Relaxed structures from a DFT study of Pt on Si's site next to interstitial H in Si (Fd-3m)

They can include metastable forms, forms that only their symmetry keeps from distorting, and reference structures, such as a clean host or a free molecule. Many lattices were held, and may come from another functional. Learned potentials proposed many of the starting structures, and made any amorphous part.

A supercell with the defect (1 H, 1 Pt and 63 Si atoms, charge -1), relaxed in r2SCAN:
65
Lattice="10.8884 0 0 0 0 10.8885 0 -10.8885 0" pbc="T T T"
Si 6.144 -10.188 0.605
Si 0.71 -4.734 0.642
Si 0.738 -10.289 0.685
Si 3.399 -7.489 0.684
Si 8.871 -7.461 0.672
Si 6.044 -4.705 0.688
Si 8.844 -2.045 0.685
Pt 3.53 -1.931 0.693
H 4.532 -0.958 1.499
Si 4.763 -8.875 2.017
Si 10.229 -8.874 2.036
Si 2.03 -6.116 2.028
Si 7.458 -6.102 2.038
Si 10.216 -3.416 2.028
Si 7.457 -0.684 2.018
Si 4.656 -3.371 2.15
Si 2.079 -0.792 2.131
Si 3.388 -10.215 3.42
Si 8.831 -10.223 3.386
Si 0.685 -7.493 3.394
Si 6.11 -7.501 3.388
Si 3.376 -4.798 3.442
Si 8.843 -4.762 3.396
Si 0.652 -2.067 3.435
Si 6.128 -2.064 3.429
Si 2.048 -8.827 4.776
Si 7.484 -8.849 4.755
Si 4.765 -6.14 4.765
Si 10.2 -6.136 4.751
Si 2.022 -3.422 4.791
Si 7.514 -3.4 4.783
Si 4.77 -0.678 4.777
Si 10.195 -0.68 4.76
Si 0.679 -10.211 6.114
Si 6.128 -10.204 6.132
Si 3.416 -7.472 6.133
Si 8.842 -7.491 6.126
Si 0.658 -4.786 6.141
Si 6.122 -4.765 6.118
Si 3.397 -2.047 6.127
Si 8.864 -2.028 6.135
Si 10.214 -8.852 7.485
Si 4.77 -8.823 7.473
Si 2.039 -6.127 7.498
Si 7.481 -6.12 7.487
Si 4.762 -3.407 7.485
Si 10.205 -3.405 7.498
Si 2.036 -0.682 7.483
Si 7.508 -0.673 7.474
Si 3.417 -10.188 8.798
Si 6.14 -2.024 8.803
Si 8.855 -10.206 8.854
Si 0.682 -7.501 8.86
Si 6.125 -7.476 8.855
Si 8.83 -4.76 8.862
Si 3.369 -4.741 8.855
Si 0.701 -2.075 8.852
Si 4.813 -0.621 10.089
Si 2.057 -8.872 10.209
Si 7.523 -8.808 10.211
Si 4.742 -6.109 10.201
Si 10.225 -6.107 10.21
Si 7.459 -3.385 10.211
Si 10.222 -0.701 10.199
Si 2.117 -3.32 10.279

A supercell with the defect (1 H, 1 Pt and 63 Si atoms, charge -1), relaxed in HSE06:
65
Lattice="10.8884 0 0 0 0 10.8885 0 -10.8885 0" pbc="T T T"
Si 6.145 -10.187 0.602
Si 0.71 -4.734 0.64
Si 0.745 -10.296 0.686
Si 3.398 -7.49 0.684
Si 8.872 -7.46 0.674
Si 6.036 -4.698 0.689
Si 8.843 -2.046 0.685
Pt 3.535 -1.927 0.691
H 4.531 -0.957 1.506
Si 4.763 -8.877 2.015
Si 10.232 -8.878 2.034
Si 2.028 -6.117 2.027
Si 7.455 -6.099 2.036
Si 10.216 -3.417 2.027
Si 7.454 -0.684 2.016
Si 2.086 -0.8 2.138
Si 4.648 -3.365 2.157
Si 3.391 -10.217 3.421
Si 8.831 -10.224 3.385
Si 0.684 -7.495 3.394
Si 6.11 -7.501 3.386
Si 3.371 -4.801 3.446
Si 8.841 -4.763 3.396
Si 0.65 -2.072 3.439
Si 6.126 -2.061 3.43
Si 2.049 -8.829 4.774
Si 7.484 -8.849 4.753
Si 4.766 -6.14 4.765
Si 10.199 -6.136 4.75
Si 2.02 -3.425 4.795
Si 7.512 -3.399 4.78
Si 4.771 -0.678 4.779
Si 10.195 -0.679 4.759
Si 0.679 -10.211 6.114
Si 6.129 -10.203 6.133
Si 3.414 -7.472 6.132
Si 8.841 -7.492 6.126
Si 0.655 -4.789 6.144
Si 6.122 -4.765 6.118
Si 3.397 -2.048 6.128
Si 8.865 -2.03 6.133
Si 10.214 -8.851 7.483
Si 4.771 -8.82 7.472
Si 2.04 -6.128 7.498
Si 7.481 -6.119 7.485
Si 4.762 -3.407 7.486
Si 10.204 -3.405 7.499
Si 2.035 -0.683 7.483
Si 7.512 -0.672 7.472
Si 3.417 -10.186 8.796
Si 6.143 -2.023 8.8
Si 8.858 -10.206 8.855
Si 0.682 -7.502 8.861
Si 6.125 -7.474 8.856
Si 8.829 -4.761 8.862
Si 3.368 -4.741 8.855
Si 0.7 -2.076 8.853
Si 4.817 -0.617 10.083
Si 2.058 -8.873 10.209
Si 7.526 -8.806 10.209
Si 4.741 -6.107 10.201
Si 10.225 -6.107 10.209
Si 7.458 -3.384 10.21
Si 10.223 -0.702 10.199
Si 2.118 -3.32 10.277

A supercell with the defect (1 H, 1 Pt and 63 Si atoms, charge -1), relaxed in PBEsol:
65
Lattice="10.8884 0 0 0 0 10.8885 0 -10.8885 0" pbc="T T T"
Si 6.137 -10.195 0.598
Si 0.716 -4.729 0.632
Si 0.738 -10.295 0.684
Si 3.399 -7.49 0.684
Si 8.876 -7.456 0.675
Si 6.038 -4.705 0.687
Si 8.843 -2.045 0.685
Pt 3.542 -1.918 0.711
H 4.553 -0.929 1.534
Si 4.761 -8.883 2.013
Si 10.23 -8.878 2.036
Si 2.027 -6.115 2.022
Si 7.454 -6.102 2.037
Si 10.218 -3.419 2.022
Si 7.449 -0.686 2.014
Si 2.073 -0.792 2.136
Si 4.657 -3.376 2.153
Si 3.382 -10.211 3.419
Si 8.824 -10.224 3.382
Si 0.687 -7.494 3.39
Si 6.109 -7.508 3.383
Si 3.373 -4.804 3.441
Si 8.843 -4.761 3.392
Si 0.645 -2.07 3.435
Si 6.132 -2.069 3.427
Si 10.197 -6.139 4.744
Si 7.482 -8.851 4.757
Si 2.051 -8.817 4.781
Si 4.767 -6.145 4.76
Si 2.021 -3.422 4.789
Si 7.523 -3.397 4.787
Si 4.768 -0.68 4.769
Si 10.189 -0.678 4.756
Si 0.678 -10.21 6.107
Si 6.124 -10.209 6.13
Si 3.422 -7.467 6.143
Si 8.842 -7.491 6.126
Si 0.654 -4.79 6.136
Si 6.123 -4.767 6.11
Si 3.397 -2.047 6.123
Si 8.869 -2.022 6.145
Si 10.214 -8.854 7.483
Si 4.774 -8.826 7.476
Si 2.036 -6.123 7.501
Si 7.479 -6.119 7.485
Si 4.761 -3.411 7.48
Si 10.21 -3.408 7.502
Si 2.032 -0.683 7.478
Si 7.505 -0.671 7.478
Si 3.412 -10.19 8.794
Si 6.138 -2.028 8.8
Si 8.853 -10.204 8.856
Si 0.683 -7.505 8.86
Si 6.128 -7.479 8.857
Si 8.826 -4.76 8.861
Si 3.365 -4.733 8.857
Si 0.71 -2.08 8.856
Si 4.803 -0.63 10.087
Si 2.057 -8.874 10.211
Si 7.526 -8.807 10.218
Si 4.739 -6.109 10.197
Si 10.226 -6.105 10.204
Si 7.456 -3.385 10.212
Si 10.222 -0.705 10.195
Si 2.138 -3.302 10.299

A supercell with the defect (1 H, 1 Pt and 63 Si atoms, charge -1), relaxed in RPBE:
65
Lattice="10.8884 0 0 0 0 10.8885 0 -10.8885 0" pbc="T T T"
Si 6.142 -10.191 0.603
Si 0.714 -4.731 0.636
Si 0.737 -10.292 0.687
Si 3.399 -7.49 0.684
Si 8.875 -7.458 0.674
Si 6.041 -4.707 0.689
Si 8.843 -2.046 0.684
Pt 3.541 -1.917 0.7
H 4.551 -0.929 1.521
Si 4.761 -8.879 2.015
Si 10.228 -8.876 2.035
Si 2.027 -6.117 2.024
Si 7.456 -6.103 2.036
Si 10.216 -3.419 2.024
Si 7.453 -0.685 2.016
Si 2.069 -0.787 2.142
Si 4.661 -3.38 2.156
Si 3.385 -10.21 3.421
Si 8.828 -10.223 3.384
Si 0.685 -7.494 3.391
Si 6.11 -7.504 3.385
Si 3.371 -4.803 3.443
Si 8.842 -4.762 3.394
Si 0.645 -2.072 3.438
Si 6.131 -2.065 3.429
Si 10.198 -6.138 4.747
Si 7.482 -8.851 4.756
Si 2.049 -8.821 4.779
Si 4.767 -6.142 4.762
Si 2.02 -3.424 4.792
Si 7.518 -3.398 4.785
Si 4.768 -0.68 4.773
Si 10.191 -0.678 4.759
Si 0.678 -10.21 6.11
Si 6.126 -10.207 6.131
Si 3.419 -7.468 6.136
Si 8.842 -7.491 6.126
Si 0.655 -4.79 6.14
Si 6.123 -4.766 6.113
Si 3.397 -2.048 6.125
Si 8.868 -2.026 6.139
Si 10.213 -8.853 7.484
Si 4.772 -8.824 7.474
Si 2.038 -6.127 7.5
Si 7.48 -6.12 7.486
Si 4.76 -3.411 7.482
Si 10.206 -3.408 7.501
Si 2.032 -0.684 7.48
Si 7.509 -0.672 7.475
Si 3.412 -10.187 8.793
Si 6.142 -2.029 8.797
Si 8.854 -10.205 8.856
Si 0.683 -7.504 8.861
Si 6.126 -7.478 8.856
Si 8.827 -4.761 8.862
Si 3.367 -4.738 8.856
Si 0.704 -2.078 8.854
Si 4.82 -0.617 10.074
Si 2.056 -8.875 10.211
Si 7.526 -8.807 10.214
Si 4.741 -6.11 10.199
Si 10.226 -6.106 10.207
Si 7.457 -3.387 10.212
Si 10.222 -0.703 10.197
Si 2.127 -3.313 10.285
